Relaxed point defects in La2Be2GeO7 (P-421m)

Each is one defect in a periodic cell, named by the atoms that it adds and removes. Nearby atoms may have rearranged, and its site needn't be the most stable one. Unless it was free, the lattice is the bulk crystal's, which may come from another functional.

One interstitial F atom (Be16FGe8La16O56, charge -1), loosely relaxed in r2SCAN:
97
Lattice="-7.6823 -7.6823 0 7.6823 -7.6823 0 0 -7.6823 9.9193" pbc="T T T"
Ge 3.818 -11.515 0.023
Ge -0.033 -7.679 0
Be -4.772 -8.793 0.051
Ge 0.025 -0.137 0.077
O -6.362 -9.075 0.21
Be 2.786 -8.69 0.193
Be -2.905 -6.652 0.195
Be 4.83 -6.68 0.157
O 3.789 -7.665 0.817
O -4.014 -7.623 0.813
O 6.265 -7.091 0.875
O -3.232 -12.883 1.003
O -4.246 -10.179 1.01
O 3.231 -10.162 1.001
O 1.302 -8.251 1.011
O -1.408 -7.123 0.98
O -3.261 -5.161 1.026
O 1.154 -12.53 1.433
O -1.085 -10.439 1.381
O 1.066 -4.919 1.397
O -1.152 -2.706 1.375
F 0.657 -15.322 1.983
La -1.175 -12.806 2.438
La -6.436 -10.189 2.394
La 1.224 -10.258 2.499
La -2.62 -8.913 2.466
La 5.075 -8.883 2.485
La 2.605 -6.419 2.486
La -1.221 -5.038 2.457
La 2.636 -14.041 2.595
O -2.704 -14.251 3.567
O -4.91 -8.782 3.572
O 2.738 -8.735 3.585
O -2.724 -6.552 3.582
O -2.5 -10.907 3.946
O -0.621 -16.686 4.021
O -5.177 -12.102 3.951
O 2.495 -12.036 4.016
O 5.192 -10.91 3.974
O -0.6 -8.997 3.972
O 0.585 -6.328 3.973
O 0.654 -13.937 4.134
O -0.018 -11.502 4.149
O 0.029 -3.811 4.094
Be -1.032 -10.486 4.775
Be 6.69 -10.51 4.764
Be 1.025 -4.836 4.757
Be 1.012 -12.454 4.856
Ge -3.838 -11.501 4.934
Ge 0.008 -15.341 4.98
Ge 3.856 -11.472 4.993
Ge 0 -7.668 4.976
Be 2.811 -16.371 5.146
Be -2.812 -14.313 5.141
Be 4.857 -14.319 5.153
Be 2.826 -8.674 5.166
O -3.832 -15.324 5.754
O 3.799 -15.313 5.755
O -3.246 -12.835 5.936
O -4.443 -10.17 5.938
O 1.33 -15.977 5.971
O -1.333 -14.736 5.97
O 4.441 -12.835 5.96
O 3.26 -10.135 5.971
O 1.336 -8.25 5.985
O -1.356 -7.087 5.958
O -1.057 -18.19 6.344
O -6.578 -12.627 6.339
O -1.136 -10.406 6.343
O 1.11 -12.477 6.43
La 1.239 -18 7.435
La -2.529 -16.593 7.378
La -1.246 -12.695 7.424
La -2.671 -8.916 7.429
La -5.021 -14.125 7.472
La 2.581 -14.083 7.452
La 6.442 -12.791 7.459
La 1.253 -10.18 7.607
O -4.615 -16.468 8.39
O 2.701 -16.46 8.541
O 4.818 -14.215 8.499
O -2.755 -14.212 8.551
O -2.458 -18.661 8.892
O -0.567 -16.732 8.929
O 0.566 -14.008 8.944
O -5.189 -12.116 8.938
O -2.552 -10.947 8.912
O -0.831 -8.974 8.894
O 2.482 -12.068 8.979
O 0.006 -19.271 9.117
O -6.971 -14.123 9.079
O -0.059 -11.513 9.119
Be -1 -18.224 9.729
Be 0.985 -12.509 9.748
Be -1.09 -10.467 9.706
Be 1.047 -20.262 9.774
Ge -3.785 -19.228 9.916

One interstitial F atom (Be16FGe8La16O56, charge +1), loosely relaxed in r2SCAN:
97
Lattice="-7.6823 -7.6823 0 7.6823 -7.6823 0 0 -7.6823 9.9193" pbc="T T T"
Ge 0.023 -7.766 0.015
Ge -3.815 -3.887 0.017
Ge 0.024 -0.032 0.003
Be 2.845 -8.76 0.196
Be -4.829 -8.746 0.175
Be -2.799 -6.732 0.194
Be 4.88 -6.706 0.167
O -3.806 -7.75 0.843
O 3.898 -7.76 0.807
O -4.479 -10.244 0.915
O 4.395 -5.248 0.939
O -1.292 -14.748 0.997
O -1.755 -10.668 0.957
O 3.267 -10.252 1.034
O -6.311 -8.27 1.006
O 1.385 -8.324 1.001
O -1.315 -7.164 1.009
O -3.253 -5.245 1.005
F 1.115 -12.665 1.277
O 1.086 -4.979 1.378
O -1.062 -2.782 1.384
O -0.67 -10.341 1.837
La -6.419 -10.332 2.44
La 2.629 -6.451 2.446
La -1.298 -12.743 2.513
La -2.55 -8.939 2.548
La 5.153 -8.927 2.471
La -1.2 -5.11 2.453
La 2.7 -14.254 2.552
La 1.443 -10.242 2.691
O -2.713 -14.241 3.574
O -4.882 -8.8 3.564
O 2.838 -8.704 3.599
O -2.733 -6.644 3.57
O -0.547 -16.735 3.944
O 0.63 -14.06 3.912
O 2.553 -12.179 3.941
O -5.148 -12.14 3.948
O -2.462 -10.967 3.98
O 5.21 -10.956 3.95
O 0.626 -6.369 3.963
O -0.523 -9.059 4.052
O 0.029 -3.878 4.122
O 0.049 -11.582 4.179
Be 1.046 -12.612 4.779
Be -0.953 -10.544 4.81
Be 6.704 -10.534 4.75
Be 1.052 -4.889 4.756
Ge 0.038 -15.39 4.931
Ge -3.817 -11.561 4.959
Ge 3.886 -11.564 4.952
Ge 0.055 -7.689 4.992
Be 2.86 -16.424 5.15
Be -2.784 -14.347 5.149
Be 4.882 -14.397 5.152
Be 2.874 -8.689 5.177
O -3.785 -15.373 5.784
O 3.874 -15.413 5.777
O 1.374 -15.988 5.925
O -1.299 -14.789 5.919
O 4.454 -12.915 5.93
O -4.412 -10.216 5.941
O 3.254 -10.209 5.902
O -1.318 -7.123 5.949
O -3.221 -12.888 5.963
O 1.401 -8.278 5.977
O -1.053 -18.128 6.322
O 1.139 -12.697 6.342
O -6.55 -12.648 6.334
O -1.054 -10.482 6.379
La 1.259 -17.997 7.386
La -2.591 -16.613 7.395
La -5.034 -14.161 7.444
La -1.206 -12.809 7.436
La 6.454 -12.822 7.36
La 1.269 -10.332 7.44
La 2.624 -14.192 7.46
La -2.581 -8.963 7.459
O -4.916 -16.47 8.517
O 2.757 -16.533 8.54
O -2.728 -14.312 8.542
O 4.976 -14.334 8.514
O -2.596 -18.733 8.687
O -0.611 -16.771 8.918
O -7.053 -14.054 8.93
O 0.59 -14.101 8.932
O 2.473 -12.191 8.901
O -2.488 -10.974 8.94
O -0.564 -9.059 8.941
O -5.183 -12.144 8.955
O -0.027 -19.262 9.069
O 0.007 -11.573 9.096
Be -1.145 -18.265 9.424
Be 1.027 -20.262 9.57
Be 1.016 -12.601 9.717
Be -0.996 -10.549 9.729
Ge 3.832 -11.579 9.854

One interstitial F atom (Be16FGe8La16O56, atomic moments summing to 0.9 μB), loosely relaxed in r2SCAN:
97
Lattice="-7.6823 -7.6823 0 7.6823 -7.6823 0 0 -7.6823 9.9193" pbc="T T T"
Ge -7.656 -7.706 0.001
Ge 0.034 -7.748 0.035
Ge -3.822 -3.892 0.02
Be 2.862 -8.762 0.189
Be -4.855 -8.745 0.174
Be -2.803 -6.716 0.191
Be 4.871 -6.736 0.166
O -3.792 -7.769 0.828
O 3.95 -7.824 0.811
O -2.031 -10.954 0.933
O -4.558 -10.244 0.879
O 4.309 -5.338 0.933
O -1.289 -14.744 0.995
O 3.236 -10.264 1.029
O -6.314 -8.248 1.016
O 1.457 -8.211 0.99
O -1.32 -7.114 0.989
O -3.267 -5.247 1.015
F 1.122 -12.675 1.294
O -0.39 -9.849 1.411
O 1.036 -4.987 1.411
O -1.072 -2.777 1.389
La -6.423 -10.335 2.435
La -2.504 -9.017 2.421
La 2.623 -6.453 2.431
La -1.34 -12.764 2.474
La 5.156 -8.933 2.489
La -1.211 -5.12 2.47
La 2.724 -14.288 2.58
La 1.445 -10.228 2.712
O -2.709 -14.253 3.58
O -4.877 -8.818 3.566
O 2.842 -8.679 3.601
O -2.724 -6.678 3.567
O -0.542 -16.735 3.944
O 0.634 -14.069 3.916
O 2.547 -12.191 3.936
O -5.15 -12.143 3.95
O -2.463 -10.969 3.975
O 5.204 -10.959 3.958
O -0.549 -9.069 4.04
O 0.62 -6.376 3.98
O 0.024 -11.583 4.11
O 0.027 -3.878 4.125
Be 1.035 -12.612 4.75
Be -0.967 -10.553 4.801
Be 6.709 -10.53 4.751
Be 1.043 -4.888 4.769
Ge 0.042 -15.394 4.941
Ge -3.818 -11.563 4.959
Ge 3.876 -11.575 4.955
Ge 0.034 -7.701 4.996
Be 2.867 -16.428 5.151
Be -2.774 -14.368 5.163
Be 4.89 -14.414 5.15
Be 2.877 -8.691 5.182
O -3.767 -15.4 5.806
O 3.868 -15.411 5.789
O 1.379 -15.991 5.931
O -1.291 -14.786 5.926
O 4.457 -12.93 5.911
O -4.406 -10.221 5.947
O 3.222 -10.216 5.877
O -3.22 -12.895 5.955
O 1.391 -8.294 5.967
O -1.32 -7.118 5.967
O -1.035 -18.11 6.314
O 1.136 -12.679 6.319
O -6.549 -12.626 6.345
O -1.042 -10.499 6.37
La 1.245 -17.994 7.394
La -5.029 -14.169 7.437
La -1.205 -12.816 7.447
La 6.406 -12.765 7.429
La -2.581 -16.678 7.461
La 2.628 -14.156 7.486
La 1.301 -10.358 7.474
La -2.578 -8.962 7.451
O -2.835 -18.843 8.419
O 2.767 -16.531 8.536
O -4.956 -16.431 8.518
O 4.976 -14.367 8.516
O -2.746 -14.292 8.543
O -0.576 -16.741 8.908
O 0.575 -14.088 8.924
O -7.063 -14.04 8.929
O -5.176 -12.158 8.949
O -2.494 -10.97 8.948
O -0.559 -9.058 8.945
O 2.457 -12.219 8.987
O -0.004 -19.23 9.135
O -0.003 -11.571 9.108
Be 1.04 -20.266 9.589
Be 1.025 -12.593 9.741
Be -1.001 -10.545 9.736
Be -0.78 -18.122 9.891
Ge 3.914 -11.561 9.869
